Relaxed surfaces of KPt3Si (P4mm)

Miller indices refer to the conventional cell with roughly a = 4.2 Å, c = 5.8 Å. A slab's termination, or an adsorbate's site, needn't be the most stable one. Unless it was free, the lattice is the bulk crystal's, which may come from another functional.

A (111) slab (3 K, 9 Pt and 3 Si atoms), relaxed in RPBE with the first 5 atoms held:
15
Lattice="5.9843 0 0 2.9922 6.2169 0 0 0 21.9351" pbc="T T F"
Pt 5.984 4.652 10.403
Pt 1.496 2.274 10.804
Pt 4.488 2.274 10.804
K 2.992 5.39 10.808
Si 2.992 0.492 11.532
K 2.992 0.643 7.235
Pt 2.992 6.012 7.785
Pt 4.355 3.66 8.447
Pt 7.614 3.66 8.447
Si 5.984 1.907 8.808
Pt 2.992 3.179 13.221
Pt 1.439 0.883 13.318
Pt 4.545 0.883 13.318
Si 2.992 5.354 13.855
K 5.984 3.922 14.343

A (111) slab (3 K, 9 Pt and 3 Si atoms), relaxed in RPBE with the first 6 atoms held:
15
Lattice="5.9843 0 0 2.9922 6.2169 0 0 0 21.9351" pbc="T T F"
K 5.984 3.922 6.342
Si 2.992 5.354 6.83
Pt 1.439 0.883 7.368
Pt 4.545 0.883 7.368
Pt 2.992 3.179 7.464
Si 2.992 0.492 9.153
Pt 1.47 2.259 9.82
Pt 4.515 2.259 9.82
K 2.992 5.417 9.878
Pt 5.984 4.657 10.158
Si 5.984 1.913 11.833
Pt 4.364 3.675 12.165
Pt 7.605 3.675 12.165
Pt 2.992 6.018 12.869
K 2.992 0.673 13.382

A (111) slab with O added as an adsorbate (3 K, 1 O, 9 Pt and 3 Si atoms), relaxed in RPBE with the first 9 atoms held:
16
Lattice="5.9843 0 0 2.9922 6.2169 0 0 0 21.9351" pbc="T T F"
K 2.992 0.643 5.985
Pt 2.992 6.012 6.535
Pt 4.355 3.66 7.197
Pt 7.614 3.66 7.197
Si 5.984 1.907 7.558
Pt 5.984 4.652 9.153
Pt 1.496 2.274 9.554
Pt 4.488 2.274 9.554
K 2.992 5.39 9.558
Si 2.991 0.493 10.128
Pt 1.478 0.912 11.92
Pt 2.991 3.208 11.915
Pt 4.521 0.872 11.959
Si 2.98 5.339 12.714
K 5.917 3.869 13.474
O 4.071 5.92 13.793

A (111) slab with O added as an adsorbate (3 K, 1 O, 9 Pt and 3 Si atoms), relaxed in RPBE with the first 9 atoms held:
16
Lattice="5.9843 0 0 2.9922 6.2169 0 0 0 21.9351" pbc="T T F"
K 2.992 0.643 5.985
Pt 2.992 6.012 6.535
Pt 4.355 3.66 7.197
Pt 7.614 3.66 7.197
Si 5.984 1.907 7.558
Pt 5.984 4.652 9.153
Pt 1.496 2.274 9.554
Pt 4.488 2.274 9.554
K 2.992 5.39 9.558
Si 2.993 0.491 10.15
Pt 2.992 3.076 11.84
Pt 1.473 0.795 12.023
Pt 4.521 0.796 12.021
Si 2.997 5.368 12.703
K 5.986 3.8 13.534
O 3.001 4.183 13.827

A (111) slab (3 K, 9 Pt and 3 Si atoms), relaxed in RPBE with the first 9 atoms held:
15
Lattice="5.9843 0 0 2.9922 6.2169 0 0 0 21.9351" pbc="T T F"
K 2.992 0.643 5.985
Pt 2.992 6.012 6.535
Pt 4.355 3.66 7.197
Pt 7.614 3.66 7.197
Si 5.984 1.907 7.558
Pt 5.984 4.652 9.153
Pt 1.496 2.274 9.554
Pt 4.488 2.274 9.554
K 2.992 5.39 9.558
Si 2.992 0.494 10.136
Pt 1.491 0.843 12.016
Pt 4.495 0.843 12.016
Pt 2.993 3.187 11.96
Si 2.993 5.367 12.583
K 5.985 3.856 13.078
